Relaxed structures from a DFT study of interstitial C at the coincidence interface of C54 TiSi2(001) with Si-terminated 3C-SiC(111)

They can include metastable forms and reference structures, such as a clean host or a free molecule. Learned potentials proposed many of the starting structures, and made any amorphous part.

A periodic cell (1 C, 64 Si and 32 Ti atoms), relaxed in r2SCAN:
97
Lattice="9.5577 0 0 4.7789 8.228 8.5215 4.7789 -8.228 8.5215" pbc="T T T"
Si 3.549 -0.701 2.044
Si 8.325 -0.717 2.049
Si 1.166 0.732 2.041
Si 5.936 0.765 2.061
Si 4.733 -2.776 4.164
Si 9.52 -2.779 4.163
Si 2.355 -1.332 4.171
Si 7.136 -1.331 4.176
Ti 4.746 0 4.177
Ti 9.525 0.007 4.175
Si 7.132 1.326 4.195
Si 11.884 1.326 4.176
Si 9.522 2.78 4.178
Si 4.623 2.599 4.403
Si 3.57 -4.825 6.273
Si 8.309 -4.847 6.266
Si 5.913 -3.412 6.274
Si 10.732 -3.39 6.267
Ti 3.552 -2.052 6.298
Ti 8.335 -2.064 6.287
Si 5.942 -0.728 6.31
Si 10.721 -0.727 6.305
Si 3.545 0.712 6.316
Si 8.338 0.719 6.316
Ti 10.714 2.055 6.314
Si 8.325 3.383 6.3
Si 10.719 4.837 6.302
Ti 5.959 2.043 6.356
Si 13.081 3.431 6.38
Si 5.961 4.788 6.38
Si 11.981 -5.472 8.341
Ti 9.521 -4.116 8.33
Si 7.059 -2.764 8.341
Si 4.746 -6.897 8.434
Si 9.51 -6.897 8.431
Si 7.136 -5.442 8.421
Ti 4.742 -4.115 8.432
Si 11.904 -2.793 8.422
Si 4.738 -1.337 8.435
Si 9.531 -1.338 8.431
Ti 7.139 -0.012 8.446
Ti 11.91 -0.005 8.435
Si 9.523 1.318 8.442
Ti 9.521 4.113 8.435
Si 9.52 6.903 8.442
Si 4.74 1.327 8.453
Si 7.142 2.783 8.461
Si 11.894 2.763 8.459
Ti 14.301 4.114 8.48
Si 11.9 5.44 8.461
Si 7.149 5.459 8.457
Si 4.743 6.895 8.453
Si 10.78 -4.867 10.386
Si 8.261 -3.368 10.384
Ti 13.088 -6.162 10.568
Ti 8.357 -6.097 10.588
Si 5.937 -4.847 10.565
Si 13.105 -3.388 10.566
Ti 5.953 -2.076 10.568
Ti 10.686 -2.141 10.589
Si 8.327 -0.771 10.582
Si 13.098 -0.738 10.563
Si 5.939 0.711 10.572
Si 10.716 0.696 10.566
Ti 8.329 2.041 10.573
Ti 13.104 2.04 10.569
Si 5.942 3.384 10.576
Si 10.708 3.39 10.567
Si 8.334 4.831 10.567
Si 13.102 4.836 10.576
Ti 5.939 6.176 10.569
Ti 10.713 6.175 10.574
C 9.522 -4.115 11.758
Ti 7.192 -4.117 12.686
Ti 11.853 -4.113 12.687
Si 14.297 -2.785 12.698
Si 11.936 -1.33 12.699
Si 16.689 -1.333 12.718
Ti 9.518 0 12.698
Ti 14.297 -0.008 12.697
Si 7.127 1.326 12.697
Si 11.908 1.327 12.691
Si 9.529 2.77 12.686
Si 14.301 2.774 12.684
Ti 7.138 4.111 12.684
Ti 11.905 4.117 12.684
Si 9.641 -2.601 12.925
Ti 13.106 -2.065 14.835
Si 10.717 -0.717 14.836
Si 15.483 -0.726 14.837
Si 8.321 0.72 14.833
Si 13.099 0.722 14.827
Ti 10.711 2.04 14.818
Ti 15.484 2.052 14.809
Ti 17.862 -2.055 14.879
Ti 11.912 0.002 16.956
Ti 16.682 0.01 16.967

A periodic cell (1 C, 64 Si and 32 Ti atoms), relaxed in r2SCAN:
97
Lattice="9.5577 0 0 4.7789 8.228 8.5215 4.7789 -8.228 8.5215" pbc="T T T"
Si 3.573 -0.775 2.12
Si 8.335 -0.782 2.126
Si 5.958 0.649 2.136
Si 10.73 0.667 2.126
Ti 3.557 2.005 2.136
Ti 8.339 1.984 2.137
Si 9.527 -2.866 4.141
Si 4.746 -2.842 4.242
Si 11.93 -1.377 4.233
Ti 9.538 -0.058 4.247
Si 7.156 -1.406 4.263
Ti 4.759 -0.063 4.262
Si 7.146 1.265 4.262
Si 11.923 1.276 4.257
Si 4.74 2.718 4.277
Si 9.523 2.719 4.263
Ti 7.144 4.065 4.275
Ti 11.904 4.053 4.276
Si 8.134 -5.122 6.198
Si 10.91 -3.228 6.212
Ti 10.651 -6.109 6.392
Si 13.1 -4.882 6.378
Si 5.949 -3.462 6.379
Ti 8.395 -2.241 6.392
Ti 13.135 -2.102 6.391
Si 5.965 -0.795 6.389
Si 10.721 -0.757 6.396
Si 8.339 0.642 6.383
Si 13.123 0.663 6.387
Ti 5.949 1.983 6.383
Ti 10.719 1.992 6.38
Si 8.335 3.329 6.383
Si 13.105 3.339 6.382
Si 5.942 4.772 6.383
Si 10.712 4.781 6.384
Ti 8.327 6.114 6.38
Ti 13.097 6.124 6.383
C 9.52 -4.178 6.783
Si 9.533 -7.003 8.546
Si 14.29 -6.973 8.526
Ti 14.304 -4.17 8.525
Si 14.316 -1.372 8.527
Si 9.514 -1.342 8.547
Ti 7.137 -0.045 8.52
Ti 11.919 -0.035 8.521
Si 9.517 1.282 8.511
Si 14.311 1.285 8.505
Si 7.141 2.719 8.498
Si 11.911 2.728 8.495
Ti 9.523 4.059 8.499
Ti 14.302 4.059 8.481
Si 7.134 5.385 8.494
Si 11.904 5.393 8.497
Si 9.529 6.831 8.513
Si 14.292 6.829 8.507
Ti 7.129 8.151 8.522
Ti 11.91 8.162 8.52
Si 7.071 -5.54 8.555
Si 11.927 -5.523 8.556
Si 7.122 -2.821 8.555
Si 11.976 -2.804 8.553
Ti 9.528 -4.167 8.677
Si 13.096 -0.785 10.645
Si 10.695 0.659 10.64
Si 15.49 0.666 10.648
Ti 8.313 2.002 10.641
Ti 13.087 1.979 10.602
Si 10.704 3.319 10.611
Si 5.941 3.351 10.584
Si 8.342 4.79 10.614
Si 13.108 4.76 10.585
Ti 5.959 6.127 10.604
Ti 10.733 6.104 10.641
Si 10.761 -4.947 10.72
Si 15.487 -4.881 10.665
Si 13.12 -3.462 10.665
Si 8.287 -3.4 10.721
Ti 10.712 -2.126 10.657
Ti 15.487 -2.105 10.659
Si 8.312 -0.765 10.656
Si 14.299 2.75 12.658
Ti 7.153 4.051 12.699
Ti 11.892 4.067 12.696
Si 9.528 -2.833 12.798
Si 14.303 -2.835 12.784
Si 11.902 -1.39 12.78
Si 16.68 -1.381 12.785
Ti 14.288 -0.052 12.767
Ti 9.51 -0.048 12.783
Si 11.893 1.261 12.751
Si 16.67 1.291 12.784
Si 9.519 2.728 12.763
Si 10.703 -0.779 14.907
Si 15.487 -0.756 14.903
Si 13.105 0.639 14.92
Si 17.862 0.679 14.911
Ti 10.69 1.982 14.912

A periodic cell (1 C, 64 Si and 32 Ti atoms), relaxed in r2SCAN:
97
Lattice="9.5577 0 0 4.7789 8.228 8.5215 4.7789 -8.228 8.5215" pbc="T T T"
Ti 1.564 -1.262 2.373
Ti 6.335 -1.293 2.379
Si 3.962 0.028 2.377
Si 8.727 0.039 2.375
Si 1.571 1.444 2.373
Si 6.35 1.469 2.377
Ti 2.769 -3.37 4.511
Ti 7.547 -3.363 4.5
Si 5.147 -2.036 4.515
Si 9.935 -2.018 4.497
Si 2.765 -0.593 4.516
Si 7.538 -0.586 4.515
Ti 5.157 0.744 4.522
Ti 9.922 0.742 4.518
Si 2.757 2.073 4.504
Si 7.537 2.071 4.511
Si 5.157 3.516 4.504
Si 9.913 3.513 4.515
Ti 6.365 -5.432 6.626
Ti 11.141 -5.424 6.625
Si 3.978 -4.093 6.643
Si 8.751 -4.1 6.621
Si 6.353 -2.64 6.63
Si 11.132 -2.646 6.623
Ti 8.739 -1.321 6.631
Si 11.11 0.022 6.633
Si 3.942 1.458 6.622
Ti 6.34 2.803 6.639
Ti 11.108 2.797 6.633
Si 3.959 4.14 6.634
Si 8.726 4.127 6.644
Si 6.365 5.588 6.634
Si 11.128 5.58 6.638
Ti 3.962 -1.302 6.658
Si 6.355 0.02 6.68
Si 8.702 1.453 6.663
Ti 7.557 -7.478 8.749
Si 9.94 -6.153 8.748
Ti 9.953 -3.383 8.748
Si 7.595 -2.085 8.745
Ti 12.282 0.775 8.739
Si 5.027 2.252 8.709
Si 12.276 3.587 8.745
Ti 5.127 4.948 8.746
Ti 12.324 -7.463 8.756
Si 5.169 -6.133 8.764
Si 7.572 -4.71 8.755
Si 12.333 -4.703 8.764
Ti 5.171 -3.35 8.788
Si 12.309 -2.051 8.762
Si 5.161 -0.624 8.823
Si 9.925 -0.599 8.765
Si 9.892 2.092 8.758
Si 7.502 3.563 8.768
Ti 9.908 4.882 8.766
Si 7.539 6.228 8.769
Si 12.298 6.229 8.762
Si 5.15 7.673 8.76
Si 9.941 7.66 8.758
Ti 7.463 0.743 8.875
C 15.344 0.179 10.535
Ti 8.747 -5.454 10.895
Ti 13.519 -5.445 10.898
Si 6.362 -4.235 10.898
Si 11.139 -4.115 10.893
Si 8.824 -2.713 10.904
Si 13.499 -2.698 10.909
Ti 6.441 -1.581 10.941
Ti 11.15 -1.311 10.891
Si 8.796 -0.013 10.907
Si 13.356 0.2 10.89
Si 11.083 1.531 10.876
Si 6.313 1.922 10.874
Ti 8.718 2.82 10.894
Ti 13.475 2.92 10.881
Si 11.101 4.173 10.896
Si 6.32 4.346 10.88
Si 8.733 5.614 10.903
Si 13.494 5.65 10.893
Ti 14.769 0.724 12.907
Ti 7.558 -3.395 13.031
Ti 12.321 -3.381 13.032
Si 14.7 -2.082 13.049
Si 9.954 -2.047 13.029
Si 7.583 -0.623 13.034
Si 12.354 -0.619 13.032
Ti 9.965 0.743 13.027
Si 7.56 2.025 13.028
Si 12.329 2.091 13.007
Si 9.932 3.529 13.032
Si 14.722 3.53 13.02
Si 15.912 0.018 15.13
Si 13.544 1.461 15.108
Ti 8.748 -1.314 15.158
Ti 13.53 -1.319 15.159
Si 11.144 0.028 15.154
Si 8.758 1.468 15.153

A periodic cell (64 Si and 32 Ti atoms), relaxed in r2SCAN:
96
Lattice="9.5577 0 0 4.7789 8.228 8.5215 4.7789 -8.228 8.5215" pbc="T T T"
Ti 1.568 -1.307 2.372
Ti 6.346 -1.307 2.372
Si 3.958 0.031 2.373
Si 8.737 0.031 2.373
Si 1.567 1.476 2.374
Si 6.346 1.476 2.374
Ti 2.763 -3.357 4.505
Ti 7.542 -3.357 4.505
Si 5.153 -2.026 4.503
Si 9.931 -2.026 4.503
Si 2.761 -0.581 4.504
Si 7.54 -0.581 4.504
Ti 5.152 0.757 4.505
Ti 9.931 0.757 4.505
Si 2.763 2.088 4.503
Si 7.542 2.088 4.503
Si 5.151 3.533 4.504
Si 9.93 3.533 4.504
Ti 6.347 -5.421 6.633
Ti 11.125 -5.421 6.633
Si 3.958 -4.083 6.634
Si 8.737 -4.083 6.634
Si 6.346 -2.638 6.635
Si 11.125 -2.638 6.635
Ti 3.957 -1.307 6.633
Ti 8.736 -1.307 6.633
Si 6.348 0.031 6.634
Si 11.127 0.031 6.634
Si 3.957 1.476 6.635
Si 8.736 1.476 6.635
Ti 6.347 2.807 6.633
Ti 11.125 2.807 6.633
Si 3.958 4.145 6.634
Si 8.737 4.145 6.634
Si 6.346 5.59 6.635
Si 11.125 5.59 6.635
Ti 7.542 -7.471 8.766
Ti 12.32 -7.471 8.766
Si 5.153 -6.14 8.764
Si 9.931 -6.14 8.764
Si 7.54 -4.695 8.765
Si 12.319 -4.695 8.765
Ti 5.152 -3.357 8.766
Ti 9.931 -3.357 8.766
Si 7.542 -2.026 8.764
Si 12.321 -2.026 8.764
Si 5.151 -0.581 8.765
Si 9.93 -0.581 8.765
Ti 7.542 0.757 8.766
Ti 12.32 0.757 8.766
Si 5.152 2.088 8.764
Si 9.931 2.088 8.764
Si 7.54 3.533 8.765
Si 12.319 3.533 8.765
Ti 5.152 4.871 8.766
Ti 9.931 4.87 8.766
Si 7.542 6.202 8.764
Si 12.321 6.202 8.764
Si 5.151 7.647 8.765
Si 9.93 7.647 8.765
Ti 8.736 -5.421 10.894
Ti 13.515 -5.421 10.893
Si 6.348 -4.083 10.894
Si 11.127 -4.083 10.894
Si 8.736 -2.638 10.896
Si 13.514 -2.638 10.895
Ti 6.346 -1.307 10.894
Ti 11.125 -1.307 10.894
Si 8.737 0.031 10.895
Si 13.516 0.031 10.894
Si 6.346 1.476 10.895
Si 11.125 1.476 10.895
Ti 8.736 2.807 10.893
Ti 13.515 2.807 10.893
Si 6.348 4.145 10.895
Si 11.127 4.145 10.895
Si 8.736 5.59 10.895
Si 13.514 5.59 10.895
Ti 7.542 -3.357 13.027
Ti 12.32 -3.357 13.026
Si 9.931 -2.026 13.025
Si 14.71 -2.026 13.025
Si 7.54 -0.581 13.026
Si 12.319 -0.581 13.025
Ti 9.931 0.756 13.027
Ti 14.71 0.757 13.026
Si 7.542 2.088 13.025
Si 12.321 2.088 13.025
Si 9.93 3.533 13.026
Si 14.709 3.533 13.025
Ti 8.736 -1.307 15.154
Ti 13.515 -1.307 15.154
Si 11.127 0.031 15.155
Si 15.905 0.031 15.155
Si 8.736 1.476 15.156
Si 13.515 1.476 15.156

A periodic cell (1 C, 64 Si and 32 Ti atoms), relaxed in r2SCAN:
97
Lattice="9.5577 0 0 4.7789 8.228 8.5215 4.7789 -8.228 8.5215" pbc="T T T"
Si 3.561 -0.716 2.136
Si 8.36 -0.708 2.144
Si 1.198 0.721 2.137
Si 5.904 0.766 2.235
Si 4.791 -2.808 4.237
Si 9.57 -2.805 4.234
Si 11.936 -1.372 4.245
Si 9.581 2.75 4.248
Ti 2.424 4.071 4.226
Ti 7.21 4.07 4.23
Si 7.172 -1.359 4.254
Ti 4.773 -0.045 4.279
Ti 9.568 -0.018 4.261
Si 2.409 1.296 4.257
Si 7.189 1.3 4.276
Si 4.814 2.73 4.258
Ti 3.711 5.915 6.216
Si 10.75 4.746 6.316
Si 8.368 -4.863 6.375
Si 3.602 -4.841 6.374
Si 5.985 -3.425 6.366
Si 10.765 -3.413 6.363
Ti 3.599 -2.084 6.364
Ti 8.38 -2.087 6.369
Si 5.995 -0.751 6.387
Si 10.768 -0.746 6.381
Si 3.599 0.677 6.393
Si 8.382 0.688 6.391
Ti 5.995 2.01 6.39
Ti 10.768 2.009 6.376
Si 3.602 3.256 6.371
Si 8.393 3.349 6.379
Si 6.075 4.762 6.373
Ti 8.422 6.146 6.376
C 12.553 7.168 7.451
Si 4.806 6.855 8.433
Si 9.481 -6.856 8.509
Si 7.162 -5.443 8.504
Si 11.953 -5.35 8.511
Ti 4.788 -4.104 8.506
Ti 9.561 -4.104 8.492
Si 7.173 -2.782 8.491
Si 11.956 -2.771 8.489
Si 4.788 -1.348 8.501
Si 9.56 -1.343 8.496
Ti 7.176 -0.007 8.513
Ti 11.957 -0.01 8.518
Si 4.791 1.319 8.518
Si 9.57 1.331 8.516
Si 11.954 2.747 8.508
Si 7.188 2.769 8.508
Ti 4.79 4.106 8.49
Ti 9.588 4.133 8.498
Si 7.197 5.43 8.503
Si 11.951 5.371 8.48
Si 4.804 -6.843 8.564
Si 9.511 6.924 8.556
Ti 11.846 -8.01 8.666
Si 5.975 -4.843 10.634
Si 10.741 -4.824 10.625
Si 8.366 -3.393 10.606
Si 13.147 -3.39 10.625
Ti 5.988 -2.075 10.622
Ti 10.783 -2.049 10.603
Si 8.383 -0.734 10.629
Si 13.177 -0.722 10.638
Si 5.985 0.712 10.648
Si 10.764 0.715 10.646
Ti 8.375 2.039 10.642
Ti 13.153 2.045 10.642
Si 5.986 3.373 10.628
Si 10.762 3.378 10.634
Si 8.369 4.827 10.636
Si 13.148 4.843 10.628
Ti 5.959 6.163 10.609
Ti 10.752 6.168 10.64
Ti 8.346 -6.163 10.652
Ti 13.132 -6.165 10.657
Si 9.651 -2.86 12.646
Si 14.357 -2.814 12.745
Si 7.196 -1.384 12.741
Si 11.994 -1.377 12.747
Ti 9.582 -0.033 12.765
Ti 14.376 -0.029 12.795
Si 7.186 1.294 12.774
Si 11.966 1.308 12.768
Si 9.572 2.756 12.769
Si 14.348 2.762 12.775
Ti 7.181 4.09 12.762
Ti 11.96 4.096 12.761
Si 10.822 -0.789 14.848
Si 13.138 0.705 14.9
Si 8.381 0.765 14.923
Ti 10.747 2.002 14.905
Ti 15.545 2.027 14.914
Si 15.531 -0.718 14.972
Ti 11.912 -0.011 17.028

A periodic cell (29 C, 70 Si and 21 Ti atoms), relaxed in r2SCAN with the first 23 atoms held:
120
Lattice="7.1153 4.1324 0 -7.1577 4.1324 0 -0.29 -1.2874 25.1803" pbc="T T T"
Si -1.06 2.913 21.237
Si 0.956 5.28 21.221
Si -0.024 -0.039 21.256
Si 2.013 2.316 21.264
Si -4.133 3.515 21.3
Si 4.022 4.667 21.301
Si -2.12 5.855 21.264
C 3.356 1.147 21.791
C 0.277 1.771 21.862
C -2.76 2.281 21.937
C -5.852 2.922 21.937
C 5.426 3.492 21.93
C 2.333 4.121 21.936
C -0.731 4.649 21.858
Ti -1.344 1.059 23.666
Si -1.376 4.418 23.725
Si 1.046 -0.406 23.824
Si 0.933 2.021 23.757
Si 5.71 2.688 23.832
Si -3.173 2.805 23.844
Si 2.775 3.618 23.831
Ti 0.907 5.341 23.764
Ti 3.352 1.139 23.972
Ti 0.085 4.502 0.607
Si -2.298 3.008 0.728
Ti -4.585 4.47 0.722
Ti 4.763 4.514 0.722
Si 2.501 5.972 0.738
Si 0.137 1.756 0.755
Si 0.03 7.239 0.784
Si 2.413 3.074 0.877
Si -2.251 5.923 0.873
Si 0.104 3.113 2.833
Si 0.162 5.871 2.838
Ti 0.161 0.365 2.888
Si -2.172 1.738 2.884
Si 2.552 1.72 2.887
Si -4.668 3.112 2.889
Si 4.884 3.136 2.893
Ti -2.236 4.459 2.878
Ti 2.506 4.525 2.887
Si -1.053 1.029 4.995
Ti -3.407 2.435 4.99
Ti 1.344 2.427 4.98
Si -5.757 3.812 5.003
Si -0.997 3.826 4.987
Si 3.737 3.819 4.992
Si -3.44 5.165 4.994
Si 1.301 5.184 5.002
Ti -1.046 6.551 4.984
Si 1.38 1.021 7.109
Ti -0.972 2.416 7.104
Ti 3.805 2.428 7.098
Si -3.348 3.828 7.115
Si 1.404 3.823 7.071
Si 6.197 3.824 7.104
Si -1.038 5.154 7.108
Si 3.736 5.181 7.09
Ti 1.35 6.57 7.158
Si 2.538 3.111 9.138
Si 0.286 1.765 9.194
Si -2.192 3.048 9.212
Ti 0.238 4.49 9.215
Ti 4.919 4.474 9.179
Si 2.634 5.878 9.235
Ti -4.537 4.479 9.272
Si -2.086 5.894 9.266
Si 0.023 7.233 9.356
Si 3.297 2.06 11.128
Si 0.852 0.623 11.277
Si 0.155 3.173 11.34
Si -2.35 1.672 11.352
Ti -2.092 4.375 11.353
Ti 2.493 4.449 11.364
Si -4.347 3.044 11.456
Si 0.249 5.713 11.49
Ti 5.533 3.361 11.745
C 1.669 2.304 12.062
Si -1.116 2.964 13.733
Si 4.011 4.723 13.691
Si -2.155 5.769 13.717
Si -0.005 -0.021 13.764
Si -4.172 3.501 13.772
Si 0.903 5.307 13.794
Si 1.914 2.326 13.856
C 5.365 3.48 14.256
C 0.219 1.742 14.418
C -2.793 2.334 14.393
C -5.854 2.921 14.425
C 2.295 4.116 14.359
C -0.758 4.689 14.448
C -3.866 5.278 14.403
Si 5.363 3.496 16.212
Si 0.247 1.733 16.288
Si -2.791 2.324 16.269
Si -5.853 2.92 16.291
Si 2.305 4.112 16.262
Si -0.765 4.687 16.299
Si -3.831 5.273 16.276
C 1.63 0.558 16.899
C -1.441 1.125 16.873
C -4.484 1.734 16.893
C 3.671 2.922 16.857
C 0.605 3.507 16.885
C -2.469 4.095 16.895
C -0.438 6.467 16.88
Si 1.652 0.557 18.78
Si -1.424 1.13 18.761
Si -4.465 1.73 18.773
Si 3.681 2.915 18.758
Si 0.61 3.498 18.76
Si -2.461 4.094 18.773
Si -0.431 6.469 18.759
C -0.047 -0.031 19.381
C 1.975 2.341 19.372
C -1.1 2.903 19.361
C -4.15 3.485 19.4
C 4.01 4.673 19.406
C 0.943 5.278 19.368
C -2.108 5.873 19.373

A periodic cell (29 C, 70 Si and 21 Ti atoms), relaxed in r2SCAN with the first 23 atoms held:
120
Lattice="7.1153 4.1324 0 -7.1577 4.1324 0 -0.29 -1.2874 25.1803" pbc="T T T"
Si -1.06 2.913 21.237
Si 0.956 5.28 21.221
Si -0.024 -0.039 21.256
Si 2.013 2.316 21.264
Si -4.133 3.515 21.3
Si 4.022 4.667 21.301
Si -2.12 5.855 21.264
C 3.356 1.147 21.791
C 0.277 1.771 21.862
C -2.76 2.281 21.937
C -5.852 2.922 21.937
C 5.426 3.492 21.93
C 2.333 4.121 21.936
C -0.731 4.649 21.858
Ti -1.344 1.059 23.666
Si -1.376 4.418 23.725
Si 1.046 -0.406 23.824
Si 0.933 2.021 23.757
Si 5.71 2.688 23.832
Si -3.173 2.805 23.844
Si 2.775 3.618 23.831
Ti 0.907 5.341 23.764
Ti 3.352 1.139 23.972
Ti 0.063 4.52 0.601
Si -2.318 3.026 0.723
Ti -4.605 4.495 0.726
Ti 4.74 4.538 0.71
Si 2.475 5.989 0.737
Si 0.112 1.782 0.753
Si 0.007 7.262 0.774
Si 2.389 3.1 0.871
Si -2.273 5.949 0.87
Si -0.002 3.151 2.824
Si 0.063 5.906 2.833
Ti 0.054 0.397 2.874
Si -2.285 1.771 2.873
Si 2.438 1.761 2.891
Si -4.778 3.148 2.883
Si 4.77 3.177 2.881
Ti -2.35 4.499 2.867
Ti 2.395 4.563 2.883
Si -1.161 1.101 4.959
Ti -3.517 2.512 4.979
Ti 1.224 2.496 4.98
Si -5.872 3.881 5.008
Si -1.111 3.923 4.962
Si 3.616 3.883 4.986
Si -3.562 5.242 4.994
Si 1.183 5.241 5.014
Ti -1.159 6.626 4.963
Ti -1.171 2.526 7.023
Si 1.175 1.101 7.123
Ti 3.59 2.517 7.116
Si -3.548 3.921 7.121
Si 1.212 3.87 7.109
Si 5.987 3.924 7.053
Si -1.265 5.26 7.1
Si 3.531 5.258 7.06
Ti 1.133 6.639 7.177
Ti 4.732 4.582 9.138
Si -0.031 1.796 9.152
Si -2.375 3.146 9.151
Ti 0.019 4.639 9.189
Si 2.46 5.968 9.234
Si 2.382 3.181 9.268
Ti -4.757 4.558 9.333
Si -2.357 6.044 9.283
Si -0.154 7.479 9.33
Si 0.293 3.127 11.147
Si -2.306 1.693 11.275
Ti -2.172 4.488 11.26
Si 0.719 0.177 11.39
Si 2.932 2.005 11.399
Si -4.402 3.026 11.46
Ti 2.518 4.521 11.455
Si 0.304 5.772 11.514
Ti 5.423 3.186 11.654
C -1.194 2.853 12.147
Si 2.081 2.227 13.717
Si 4.082 4.677 13.719
Si -2.058 5.717 13.735
Si 0.092 -0.078 13.751
Si -4.075 3.442 13.797
Si 0.963 5.243 13.79
Si -1.03 2.852 13.905
C 5.454 3.438 14.251
C 2.371 4.04 14.302
C 0.374 1.678 14.402
C -5.776 2.856 14.433
C -3.752 5.209 14.434
C -2.732 2.263 14.461
C -0.687 4.619 14.465
Si 5.427 3.459 16.213
Si 2.358 4.054 16.238
Si 0.355 1.681 16.282
Si -2.744 2.274 16.308
Si -5.791 2.872 16.297
Si -0.707 4.647 16.311
Si -3.763 5.228 16.29
C 1.702 0.508 16.916
C -1.363 1.089 16.869
C -4.439 1.677 16.9
C 3.728 2.886 16.852
C 0.666 3.465 16.882
C -2.41 4.052 16.915
C -0.383 6.428 16.886
Si 1.691 0.529 18.788
Si -1.38 1.106 18.759
Si -4.436 1.698 18.778
Si 3.714 2.895 18.757
Si 0.647 3.472 18.759
Si -2.425 4.07 18.783
Si -0.398 6.446 18.763
C -0.014 -0.053 19.384
C 2.006 2.32 19.373
C -1.067 2.881 19.363
C -4.119 3.458 19.405
C 4.043 4.654 19.404
C 0.97 5.255 19.37
C -2.081 5.854 19.375

A periodic cell (29 C, 70 Si and 21 Ti atoms), relaxed in r2SCAN with the first 23 atoms held:
120
Lattice="7.1153 4.1324 0 -7.1577 4.1324 0 -0.29 -1.2874 25.1803" pbc="T T T"
Si -1.06 2.913 21.237
Si 0.956 5.28 21.221
Si -0.024 -0.039 21.256
Si 2.013 2.316 21.264
Si -4.133 3.515 21.3
Si 4.022 4.667 21.301
Si -2.12 5.855 21.264
C 3.356 1.147 21.791
C 0.277 1.771 21.862
C -2.76 2.281 21.937
C -5.852 2.922 21.937
C 5.426 3.492 21.93
C 2.333 4.121 21.936
C -0.731 4.649 21.858
Ti -1.344 1.059 23.666
Si -1.376 4.418 23.725
Si 1.046 -0.406 23.824
Si 0.933 2.021 23.757
Si 5.71 2.688 23.832
Si -3.173 2.805 23.844
Si 2.775 3.618 23.831
Ti 0.907 5.341 23.764
Ti 3.352 1.139 23.972
Ti 0.035 4.458 0.611
Si -2.347 2.971 0.729
Ti -4.63 4.438 0.736
Ti 4.721 4.48 0.728
Si 0.098 1.724 0.766
Si 2.455 5.935 0.753
Si -0.012 7.199 0.785
Si 2.371 3.038 0.881
Si -2.293 5.888 0.886
Si -0.006 3.065 2.843
Si 0.062 5.827 2.847
Ti 0.051 0.321 2.896
Si -2.288 1.702 2.901
Si 2.44 1.685 2.912
Si -4.771 3.064 2.9
Si 4.768 3.093 2.908
Ti -2.349 4.419 2.893
Ti 2.404 4.48 2.901
Si -1.188 0.953 4.995
Ti -3.547 2.363 5.027
Ti 1.199 2.354 5.015
Si -5.911 3.748 5.014
Si 3.597 3.739 5.027
Si -1.134 3.768 5.006
Si -3.582 5.105 5.03
Si 1.151 5.082 5.006
Ti -1.182 6.476 4.996
Si 1.182 0.929 7.143
Ti -1.2 2.362 7.082
Si 5.986 3.732 7.082
Si 1.231 3.761 7.141
Si -1.259 5.076 7.143
Si 3.525 5.085 7.132
Ti 1.193 6.461 7.112
Ti 3.568 2.357 7.173
Si -3.567 3.767 7.173
Si 0.045 1.787 9.144
Si -0.13 6.931 9.144
Si -2.415 2.999 9.22
Ti 4.792 4.432 9.216
Ti -0.009 4.378 9.307
Si 2.413 5.786 9.303
Si 2.304 3.025 9.36
Ti -4.825 4.415 9.395
Si -2.389 5.853 9.374
C -0.253 0.199 10.109
Si -2.548 1.642 11.358
Si 3.067 1.951 11.428
Ti -2.276 4.312 11.384
Si -4.527 2.992 11.521
Si 0.059 3.062 11.508
Si 0.127 5.656 11.507
Si 0.733 0.666 11.585
Ti 2.371 4.401 11.628
Ti 5.457 3.384 11.729
Si 2.06 2.335 13.7
Si -0.994 2.989 13.74
Si 4.096 4.764 13.691
Si -2.087 5.784 13.728
Si 0.061 0.007 13.77
Si -4.101 3.527 13.781
Si 0.942 5.347 13.786
C 5.432 3.501 14.247
C 2.369 4.148 14.275
C 0.349 1.78 14.383
C -2.701 2.367 14.376
C -5.796 2.947 14.435
C -3.78 5.296 14.425
C -0.697 4.713 14.457
Si 5.415 3.515 16.206
Si 2.354 4.123 16.217
Si 0.337 1.761 16.265
Si -2.729 2.346 16.259
Si -5.802 2.938 16.293
Si -0.716 4.707 16.303
Si -3.779 5.293 16.284
C -1.372 1.149 16.848
C 3.716 2.947 16.845
C 1.686 0.574 16.903
C -4.432 1.744 16.869
C 0.662 3.53 16.873
C -2.418 4.111 16.898
C -0.392 6.485 16.882
Si -1.386 1.143 18.748
Si 1.683 0.566 18.781
Si -4.434 1.736 18.761
Si 3.708 2.93 18.752
Si 0.644 3.51 18.753
Si -2.431 4.103 18.774
Si -0.404 6.48 18.759
C -0.021 -0.022 19.379
C 2.001 2.351 19.37
C -1.07 2.913 19.356
C -4.124 3.49 19.396
C 4.04 4.685 19.397
C 0.971 5.287 19.364
C -2.086 5.883 19.37
